Relaxed point defects in K6TaNb5O18 (Pmm2)

Each is one defect in a periodic cell, named by the atoms that it adds and removes. Nearby atoms may have rearranged, and its site needn't be the most stable one. Unless it was free, the lattice is the bulk crystal's, which may come from another functional.

Nb in place of one O atom (K24Nb21O71Ta4, charge +5), loosely relaxed in r2SCAN:
120
Lattice="0 5.626 -8.1684 0 5.626 8.1684 16.878 0 0" pbc="T T T"
K 8.486 5.616 -8.077
K 14.032 5.654 -8.107
O 11.247 5.636 -8.007
O 16.653 5.637 -7.922
O 4.248 6.467 -6.645
Nb 11.235 5.675 -6.137
O 7.087 4.193 -6.007
O 9.879 4.188 -5.96
O 12.682 4.248 -5.969
O 1.482 4.299 -5.977
Ta 16.779 5.638 -6.015
O 7.013 7.04 -6.02
O 9.819 7.003 -5.961
O 12.661 7.048 -5.971
O 15.508 4.214 -5.876
O 1.393 7.103 -5.891
O 15.477 7.063 -5.893
Nb 5.831 5.617 -5.8
O 2.897 2.817 -3.965
K 5.662 2.796 -4.004
K 11.285 2.827 -4.016
K 16.844 2.844 -3.99
K 8.522 5.625 -3.971
K 14.04 5.648 -3.999
K 2.803 5.661 -4.022
K 11.273 8.454 -4.026
K 16.845 8.466 -3.991
O 8.444 2.791 -3.924
O 14.067 2.821 -3.92
O 5.497 5.601 -3.939
O 11.28 5.634 -3.921
O -0.001 5.666 -3.89
O 2.878 8.441 -3.923
K 5.662 8.429 -3.933
O 8.452 8.414 -3.929
O 14.06 8.473 -3.92
Nb 14.069 2.803 -2.056
Nb 11.335 5.639 -2.051
Nb 8.553 8.418 -2.057
Nb 14.026 8.51 -2.052
O 1.378 1.506 -2.047
Nb 8.517 2.873 -2.046
Ta 16.756 5.694 -1.992
Nb 2.767 8.378 -2.009
O 9.823 1.377 -1.878
O 12.666 1.421 -1.884
O 15.504 1.42 -1.92
Nb 2.7 2.988 -1.918
O 4.299 4.038 -1.928
O 7.029 4.2 -1.928
O 9.87 4.215 -1.894
O 12.687 4.228 -1.874
O 15.509 4.24 -1.883
O 1.464 4.34 -1.948
Nb 5.664 5.615 -1.87
O 4.161 6.941 -1.877
O 7.014 6.975 -1.93
O 9.846 6.99 -1.885
O 12.678 7.053 -1.88
O 15.481 7.072 -1.872
O 9.874 9.821 -1.898
O 12.676 9.872 -1.871
O 15.522 9.863 -1.94
O 7.019 1.41 -1.845
O 1.382 7.09 -1.837
O 7.08 9.807 -1.833
O 4.411 9.658 -1.649
K 2.035 0.581 0.081
K 5.627 2.774 0.122
K 11.278 2.827 0.062
K 16.773 2.862 0.084
O 2.715 2.96 0.128
O 5.601 5.535 0.134
O 0.009 5.631 0.14
K 8.492 5.618 0.078
K 2.8 5.711 0.121
K 14.05 5.652 0.068
K 5.876 8.191 0.112
K 0.005 8.522 0.095
K 11.281 8.457 0.063
O 8.453 2.832 0.152
O 14.084 2.814 0.167
O 11.277 5.636 0.157
O 8.503 8.38 0.17
O 14.101 8.493 0.159
O 2.928 8.663 0.159
Nb 4.092 10.454 0.156
Nb 14.044 2.806 2.04
Nb 8.498 2.897 2.027
Nb 11.326 5.64 2.026
Ta 16.753 5.679 2.04
Nb 8.553 8.405 2.048
Nb 14.02 8.51 2.029
O 4.42 9.646 1.951
Nb 2.693 2.97 2.111
Nb 5.637 5.626 2.105
O 1.397 7.065 2.132
O 4.298 4.024 2.207
O 7.043 4.194 2.233
O 9.883 4.214 2.195
O 12.691 4.239 2.207
O 15.513 4.233 2.173
O 1.451 4.323 2.227
O 4.175 6.92 2.158
O 7.016 6.972 2.2
O 9.857 6.99 2.23
O 12.685 7.051 2.19
O 15.492 7.061 2.178
Nb 2.733 8.398 2.246
K 8.503 5.62 4.141
K 14.046 5.652 4.14
K 2.82 5.648 4.242
O 5.521 5.603 4.221
O 11.275 5.636 4.247
O 16.874 5.642 4.184
Nb 5.831 5.615 6.074
Ta 16.833 5.626 6.058
Nb 11.256 5.673 6.115
O 1.481 4.332 6.281
O 4.279 6.469 6.927

Nb in place of one O atom (K24Nb21O71Ta4, charge +7), loosely relaxed in r2SCAN:
120
Lattice="0 5.626 -8.1684 0 5.626 8.1684 16.878 0 0" pbc="T T T"
K 2.799 5.611 -8.055
O 5.582 5.598 -8
O 11.175 5.641 -7.982
O 15.21 4.683 -6.415
Nb 5.594 5.587 -6.134
Nb 11.193 5.564 -6.102
O 6.987 4.177 -5.981
O 12.669 4.19 -6.029
O 1.447 6.989 -5.971
O 7.027 6.993 -5.978
O 9.835 4.226 -5.94
O 4.074 4.299 -5.926
O 9.885 7.044 -5.927
O 4.225 7.064 -5.933
O 12.703 7.087 -5.934
Ta 16.864 5.882 -5.739
K 5.681 2.781 -3.99
K 11.208 2.796 -3.979
K 0.055 2.873 -4.031
O 14.166 2.878 -3.965
K 2.885 5.643 -3.962
K 8.431 5.581 -4.029
K 13.991 5.644 -3.99
K 5.662 8.402 -4.032
K 11.211 8.423 -4.01
O 8.439 2.775 -3.917
O 2.772 2.886 -3.946
O 5.667 5.576 -3.917
O 11.264 5.617 -3.917
O 16.856 5.574 -3.923
O 8.434 8.417 -3.921
K 0.056 8.514 -3.892
O 2.779 8.511 -3.885
O 14.159 8.497 -3.925
Nb 8.435 2.685 -2.053
Nb 5.769 5.542 -2.055
Nb 8.413 8.429 -2.058
Nb 13.979 8.356 -2.064
O 12.698 1.469 -1.971
Nb 2.91 2.859 -2.04
Nb 11.117 5.59 -2.038
O 1.487 6.975 -1.987
O 4.315 7.058 -1.953
Nb 2.981 8.302 -2.023
O 1.446 1.365 -1.873
O 4.219 1.447 -1.926
O 7.022 1.366 -1.883
O 9.891 1.408 -1.885
Nb 13.97 2.898 -1.869
O 1.36 4.21 -1.909
O 7.056 4.168 -1.867
O 9.836 4.211 -1.891
O 4.205 4.262 -1.878
O 12.68 4.272 -1.909
O 15.438 4.348 -1.949
Ta 0.002 5.562 -1.854
O 7.077 6.993 -1.873
O 12.735 7.024 -1.893
O 9.896 7.074 -1.878
O 6.983 9.802 -1.875
O 4.064 9.936 -1.868
O 9.835 9.857 -1.9
O 15.566 1.558 -1.815
O 15.647 7.235 -1.839
O 12.67 9.828 -1.831
O 0.714 9.969 -1.198
K 13.671 0.334 0.112
K 0.045 2.846 0.125
K 5.646 2.759 0.061
K 11.197 2.807 0.082
O 14.054 2.929 0.138
O -0.001 5.48 0.141
K 2.925 5.547 0.084
K 8.45 5.589 0.062
K 14.048 5.686 0.124
K 0.681 7.754 0.133
K 5.694 8.407 0.067
K 11.251 8.428 0.091
O 14.409 8.451 0.142
Nb 15.922 9.616 0.135
K 8.411 11.2 0.06
O 2.815 2.824 0.167
O 8.45 2.756 0.159
O 5.653 5.604 0.164
O 11.268 5.622 0.154
O 2.992 8.371 0.19
O 8.461 8.422 0.169
O 0.708 10.006 1.425
Nb 8.433 2.686 2.023
Nb 2.907 2.861 2.047
Nb 5.767 5.534 2.032
Nb 11.118 5.589 2.031
Nb 8.405 8.428 2.033
O 15.571 1.567 2.09
Nb 13.96 2.895 2.108
Ta 0.002 5.562 2.115
O 15.648 7.232 2.114
Nb 3.013 8.279 2.11
O 1.374 4.22 2.207
O 7.061 4.17 2.204
O 9.839 4.211 2.177
O 4.213 4.26 2.197
O 12.678 4.274 2.232
O 15.445 4.348 2.231
O 7.08 6.988 2.209
O 12.74 7.019 2.182
O 9.903 7.07 2.212
O 1.494 7.009 2.284
O 4.333 7.038 2.265
Nb 13.978 8.357 2.329
K 2.873 5.613 4.168
K 8.438 5.582 4.153
O 11.269 5.606 4.241
K 14.015 5.642 4.226
O 16.865 5.593 4.192
O 5.634 5.575 4.251
Ta 16.875 5.878 6.006
Nb 5.603 5.574 6.117
Nb 11.213 5.563 6.108
O 15.22 4.678 6.681

Nb in place of one O atom (K24Nb21O71Ta4, charge +4, atomic moments summing to 0.9 μB), loosely relaxed in r2SCAN:
120
Lattice="0 5.626 -8.1684 0 5.626 8.1684 16.878 0 0" pbc="T T T"
K 8.484 5.622 -8.081
K 14.036 5.648 -8.107
O 11.248 5.636 -8.005
O 16.644 5.627 -7.917
O 4.203 6.597 -6.573
Nb 11.253 5.66 -6.133
O 7.092 4.222 -6.016
O 9.871 4.201 -5.96
O 12.673 4.238 -5.974
Ta 16.8 5.619 -6.011
O 9.82 7.017 -5.964
O 7.019 7.076 -6.013
O 12.648 7.056 -5.974
O 15.48 4.214 -5.866
O 1.423 4.269 -5.948
O 15.457 7.048 -5.886
O 1.377 7.064 -5.91
Nb 5.827 5.64 -5.822
K 5.66 2.81 -4.011
K 11.287 2.826 -4.017
K 16.864 2.83 -4.004
K 2.805 5.638 -4.031
K 8.523 5.633 -3.971
K 14.045 5.642 -3.994
K 11.275 8.452 -4.021
K 16.874 8.453 -4.003
O 2.891 2.765 -3.932
O 8.444 2.804 -3.923
O 14.064 2.813 -3.921
O 5.484 5.611 -3.909
O 11.279 5.638 -3.921
O 16.874 5.663 -3.883
O 2.893 8.409 -3.918
K 5.663 8.448 -3.943
O 8.451 8.43 -3.925
O 14.056 8.465 -3.917
Nb 14.096 2.811 -2.054
O 1.343 1.46 -2.015
Nb 2.724 2.934 -1.973
Nb 8.524 2.859 -2.044
O 1.457 4.289 -1.953
Nb 11.333 5.638 -2.046
Ta 16.803 5.698 -1.986
Nb 2.81 8.399 -2.023
Nb 8.541 8.43 -2.048
Nb 14.048 8.495 -2.05
O 7.017 1.419 -1.858
O 9.82 1.387 -1.88
O 12.65 1.431 -1.883
O 15.473 1.398 -1.927
O 4.279 4.05 -1.888
O 7.03 4.212 -1.923
O 9.863 4.224 -1.895
O 12.679 4.227 -1.879
O 15.51 4.237 -1.886
Nb 5.674 5.612 -1.908
O 7.012 6.999 -1.916
O 9.844 7.005 -1.886
O 12.67 7.055 -1.875
O 15.479 7.052 -1.871
O 9.858 9.839 -1.895
O 1.429 9.923 -1.91
O 12.662 9.86 -1.872
O 15.493 9.86 -1.939
O 4.166 6.962 -1.842
O 1.395 7.077 -1.82
O 7.06 9.825 -1.829
O 4.347 9.715 -1.694
O 4.277 0.925 -1.233
K 2.038 0.455 0.064
K 5.651 2.802 0.113
K 11.287 2.824 0.063
K 16.79 2.838 0.074
O 2.701 2.897 0.131
O 0.017 5.61 0.138
O 5.615 5.557 0.142
K 8.492 5.624 0.073
K 14.063 5.641 0.067
K 2.81 5.668 0.104
K 5.838 8.214 0.106
K 0.014 8.508 0.088
K 11.279 8.453 0.064
O 8.462 2.844 0.154
O 14.085 2.809 0.165
O 11.275 5.634 0.158
O 8.493 8.394 0.168
O 14.098 8.484 0.162
O 2.957 8.731 0.189
Nb 4.208 10.568 0.231
Nb 14.074 2.797 2.041
Nb 8.514 2.883 2.033
Nb 11.333 5.632 2.03
Ta 16.797 5.663 2.037
Nb 8.542 8.406 2.048
Nb 14.044 8.492 2.033
Nb 2.725 2.899 2.054
Nb 5.652 5.614 2.083
O 4.172 6.95 2.137
O 1.403 7.047 2.128
O 4.347 9.713 2.11
O 4.285 4.047 2.198
O 7.048 4.22 2.234
O 9.878 4.229 2.203
O 12.684 4.236 2.205
O 15.509 4.228 2.171
O 1.449 4.265 2.207
O 7.011 7.003 2.197
O 9.856 7.003 2.22
O 15.493 7.038 2.162
O 12.675 7.055 2.192
Nb 2.773 8.407 2.173
K 8.506 5.629 4.142
K 14.053 5.646 4.132
K 2.812 5.619 4.2
O 5.517 5.631 4.214
O 11.276 5.639 4.248
O 16.863 5.628 4.174
Ta 16.84 5.615 6.045
Nb 5.802 5.627 6.07
Nb 11.279 5.666 6.119

Nb in place of one O atom (K24Nb21O71Ta4, charge +6, atomic moments summing to 0.9 μB), loosely relaxed in r2SCAN:
120
Lattice="0 5.626 -8.1684 0 5.626 8.1684 16.878 0 0" pbc="T T T"
K 8.5 5.629 -8.075
K 14.04 5.658 -8.107
O 11.245 5.643 -8.004
O 16.672 5.638 -7.924
O 4.306 6.376 -6.717
O 7.075 4.217 -6.062
Nb 11.237 5.68 -6.137
O 9.873 4.191 -5.959
O 1.518 4.313 -5.978
O 12.679 4.254 -5.967
Ta 16.778 5.64 -6.016
O 6.994 7.04 -5.996
O 9.81 7.005 -5.954
O 12.659 7.052 -5.971
O 15.519 4.214 -5.88
O 1.41 7.113 -5.895
O 15.485 7.063 -5.898
Nb 5.831 5.609 -5.747
O 2.907 2.82 -3.958
K 5.672 2.792 -4.003
K 11.286 2.83 -4.017
K 16.833 2.846 -3.982
K 8.534 5.63 -3.963
K 2.781 5.665 -4.013
K 14.039 5.651 -4.003
K 11.271 8.457 -4.026
K 16.832 8.469 -3.997
O 8.434 2.806 -3.93
O 14.064 2.824 -3.917
O 5.492 5.62 -3.924
O 11.282 5.637 -3.919
O 16.873 5.667 -3.891
O 2.889 8.441 -3.942
K 5.67 8.427 -3.928
O 8.438 8.431 -3.914
O 14.057 8.478 -3.919
Nb 14.066 2.8 -2.056
Nb 11.342 5.638 -2.051
Nb 14.022 8.515 -2.053
O 1.4 1.51 -2.043
Nb 8.521 2.877 -2.048
Ta 16.734 5.7 -1.99
Nb 2.749 8.365 -2.042
Nb 8.564 8.414 -2.046
O 7.003 1.41 -1.871
O 9.815 1.381 -1.884
O 12.664 1.426 -1.884
O 15.514 1.422 -1.919
Nb 2.677 3.008 -1.894
O 4.303 4.028 -1.942
O 7.027 4.201 -1.93
O 9.868 4.217 -1.896
O 12.691 4.233 -1.874
O 15.506 4.242 -1.883
O 1.458 4.361 -1.943
O 4.145 6.93 -1.867
O 7.003 6.97 -1.935
O 9.843 6.995 -1.886
O 1.371 7.1 -1.856
O 12.673 7.063 -1.881
O 15.47 7.077 -1.874
O 9.869 9.826 -1.897
O 12.677 9.883 -1.871
O 15.536 9.861 -1.942
Nb 5.662 5.604 -1.837
O 7.071 9.829 -1.777
O 4.462 9.599 -1.642
K 2.042 0.592 0.089
K 5.628 2.762 0.123
K 11.276 2.829 0.06
K 16.765 2.865 0.088
O 2.728 2.963 0.128
O 5.602 5.524 0.135
O 0.002 5.646 0.142
K 8.5 5.614 0.079
K 2.776 5.729 0.123
K 14.048 5.655 0.067
K 5.915 8.142 0.116
K 0.002 8.526 0.095
K 11.284 8.461 0.062
O 2.883 8.708 0.142
Nb 4.056 10.343 0.141
O 8.441 2.825 0.154
O 14.08 2.815 0.168
O 11.274 5.638 0.158
O 8.508 8.377 0.173
O 14.096 8.5 0.16
O 4.477 9.588 1.911
Nb 14.045 2.806 2.039
Nb 8.503 2.896 2.029
Nb 11.334 5.641 2.025
Ta 16.734 5.688 2.043
Nb 14.019 8.517 2.028
Nb 2.669 2.993 2.116
Nb 5.641 5.618 2.097
O 4.158 6.917 2.138
O 1.384 7.082 2.146
Nb 8.567 8.404 2.053
O 4.3 4.022 2.211
O 7.036 4.196 2.234
O 9.876 4.214 2.19
O 12.689 4.238 2.204
O 15.509 4.239 2.172
O 1.448 4.348 2.227
O 7.008 6.972 2.203
O 9.853 6.992 2.228
O 12.679 7.056 2.185
O 15.48 7.066 2.182
Nb 2.724 8.386 2.293
K 8.517 5.623 4.135
K 14.045 5.655 4.141
O 5.517 5.616 4.201
O 11.274 5.64 4.246
O 16.874 5.646 4.188
K 2.808 5.655 4.242
Nb 5.842 5.604 6.025
Ta 16.827 5.628 6.06
Nb 11.256 5.675 6.113
O 1.518 4.346 6.273
O 4.326 6.379 6.986

Nb in place of one K atom (K23Nb21O72Ta4, charge +4), relaxed in r2SCAN:
120
Lattice="0 5.626 -8.1684 0 5.626 8.1684 16.878 0 0" pbc="T T T"
K 8.467 5.623 -8.076
K 14.092 5.629 -8.076
O 0.017 5.637 -8.008
K 2.823 5.637 -8.038
O 11.267 5.625 -8.031
O 4.198 4.262 -6.082
O 6.965 4.26 -6.102
Ta 0.06 5.631 -6.104
Nb 11.319 5.615 -6.146
Nb 5.685 5.703 -6.058
O 9.743 7.052 -6.09
O 9.791 4.239 -6
O 12.624 4.21 -5.981
O 15.451 4.238 -5.977
O 15.441 7.005 -5.968
O 12.606 7.051 -5.964
O 1.37 4.215 -5.95
O 1.353 7.04 -5.939
O 4.154 7.021 -5.849
O 6.971 7.03 -5.662
K 11.312 2.814 -4.064
K 11.274 8.44 -4.051
K 0.016 2.812 -4.025
K 2.783 5.626 -4.019
K 8.478 5.624 -4.011
K 14.08 5.622 -4.042
K 5.572 8.434 -3.964
K 16.874 8.439 -4.031
O 14.087 2.813 -3.914
O 8.474 2.864 -3.948
O 5.558 5.493 -3.867
O 11.221 5.626 -3.916
O 16.872 5.605 -3.889
O 14.084 8.441 -3.909
O 2.804 8.462 -3.861
O 8.46 8.471 -3.924
O 2.914 2.859 -3.845
Nb 8.612 2.842 -2.117
O 6.904 1.535 -1.988
Nb 2.73 2.814 -1.985
Nb 14.104 2.804 -2.043
Ta 16.839 5.62 -2.004
Nb 5.617 5.722 -2
Nb 11.359 5.652 -2.04
Nb 2.681 8.419 -1.999
Nb 8.558 8.433 -2.012
Nb 14.123 8.446 -2.043
O 1.478 1.375 -1.888
O 12.639 1.425 -1.905
O 15.503 1.406 -1.874
O 12.657 4.212 -1.9
O 15.512 4.203 -1.867
O 1.503 4.273 -1.857
O 4.174 6.939 -1.86
O 1.378 7.017 -1.872
O 7.029 6.977 -1.924
O 9.834 7.019 -1.893
O 15.484 7.015 -1.883
O 12.66 7.052 -1.898
O 12.659 9.841 -1.904
O 1.398 9.861 -1.859
O 9.835 9.85 -1.878
O 15.495 9.856 -1.879
O 9.773 1.386 -1.82
O 6.933 4.029 -1.771
O 9.808 4.245 -1.809
O 4.202 9.833 -1.766
O 7.033 9.87 -1.82
O 4.394 1.507 -1.711
O 4.497 3.94 -1.501
Nb 5.86 2.609 -0.76
K 0.019 2.812 0.119
K 11.298 2.811 0.102
K 2.829 5.611 0.142
K 8.448 5.609 0.096
O 11.267 5.636 0.139
K 14.095 5.621 0.095
K 0.007 8.439 0.119
K 5.633 8.4 0.12
O 8.425 8.407 0.107
K 11.299 8.44 0.086
O 14.077 8.438 0.146
O 5.741 0.609 0.178
O 7.707 2.717 0.236
O 2.828 2.76 0.195
O 14.067 2.809 0.153
O 0.014 5.622 0.163
O 5.698 5.568 0.172
O 2.785 8.408 0.158
Nb 14.139 2.811 2.034
Nb 11.323 5.628 2.023
Nb 8.495 8.426 1.993
Nb 14.152 8.438 2.03
Nb 2.866 8.45 2.036
Nb 2.864 2.815 2.073
O 9.742 4.203 2.064
Ta 0.062 5.628 2.066
Nb 5.673 5.604 2.052
Nb 8.42 2.811 2.153
O 1.363 4.214 2.216
O 4.175 4.241 2.21
O 12.608 4.201 2.204
O 15.444 4.242 2.196
O 1.369 7.042 2.229
O 4.182 7.031 2.201
O 9.8 7.026 2.179
O 12.625 7.038 2.192
O 15.451 7.011 2.195
O 6.993 7.064 2.218
O 6.97 4.246 2.363
K 5.628 8.441 4.037
K 2.789 5.636 4.148
K 14.079 5.627 4.128
K 8.454 5.64 4.154
O 5.544 5.611 4.294
O 11.206 5.623 4.251
O 16.876 5.631 4.277
Nb 5.587 5.445 6.123
Nb 11.336 5.607 6.128
Ta 16.853 5.623 6.163
